Relaxed crystal structures

K2PdBi2 (Cmmm), relaxed in r2SCAN:
{"group": "Cmmm", "cell": {"a": 9.331, "b": 10.501, "c": 3.417}, "sites": [["K", "4i", 0, 0.2913, 0], ["Pd", "2a", 0, 0, 0], ["Bi", "4h", 0.2305, 0, 0.5]]}

K2PdBi2 (Cmcm), relaxed in r2SCAN:
{"group": "Cmcm", "cell": {"a": 14.214, "b": 7.371, "c": 7.139}, "sites": [["K", "8g", 0.1375, 0.701, 0.25], ["Pd", "4a", 0, 0, 0], ["Bi", "8g", 0.1037, 0.2014, 0.25]]}

Cs2PdBi2 (Cmcm), relaxed in r2SCAN:
{"group": "Cmcm", "cell": {"a": 15.026, "b": 8.029, "c": 7.451}, "sites": [["Cs", "8g", 0.1393, 0.6839, 0.25], ["Pd", "4a", 0, 0, 0], ["Bi", "8g", 0.0977, 0.1753, 0.25]]}

Cs2PdBi2 (Cmcm), relaxed in r2SCAN:
{"group": "Cmcm", "cell": {"a": 7.788, "b": 15.262, "c": 7.028}, "sites": [["Cs", "4c", 0, 0.8063, 0.25], ["Cs", "4c", 0, 0.394, 0.25], ["Pd", "4a", 0, 0, 0], ["Bi", "8g", 0.1898, 0.1002, 0.25]]}

Cs2PdBiAs (Ama2), relaxed in r2SCAN:
{"group": "Ama2", "cell": {"a": 6.731, "b": 14.807, "c": 7.686}, "sites": [["Cs", "4b", 0.25, 0.7964, 0.005], ["Cs", "4b", 0.25, 0.3981, 0.0243], ["Pd", "4a", 0, 0, -0.0597], ["Bi", "4b", 0.25, 0.094, 0.1636], ["As", "4b", 0.25, 0.1022, 0.81]]}

Cs2PdBiP (Ama2), relaxed in r2SCAN:
{"group": "Ama2", "cell": {"a": 6.658, "b": 14.574, "c": 7.686}, "sites": [["Cs", "4b", 0.25, 0.7918, 0.075], ["Cs", "4b", 0.25, 0.398, 0.094], ["Pd", "4a", 0, 0, -0.0032], ["Bi", "4b", 0.25, 0.0947, 0.2252], ["P", "4b", 0.25, 0.0969, 0.8817]]}

Cs2PdBiAs (P21/m), relaxed in r2SCAN:
{"group": "P2_1/m", "cell": {"a": 7.42, "b": 6.722, "c": 8.298, "beta": 113.67}, "sites": [["Cs", "2e", 0.8377, 0.25, 0.5938], ["Cs", "2e", 0.4201, 0.25, 0.8179], ["Pd", "2a", 0, 0, 0], ["Bi", "2e", 0.2832, 0.25, 0.2298], ["As", "2e", 0.8999, 0.25, 0.1726]]}

Rb2PdBiAs (Ama2), relaxed in r2SCAN:
{"group": "Ama2", "cell": {"a": 6.501, "b": 14.496, "c": 7.342}, "sites": [["Rb", "4b", 0.25, 0.7982, 0.005], ["Rb", "4b", 0.25, 0.4016, 0.0251], ["Pd", "4a", 0, 0, -0.0614], ["Bi", "4b", 0.25, 0.1, 0.173], ["As", "4b", 0.25, 0.1077, 0.8009]]}
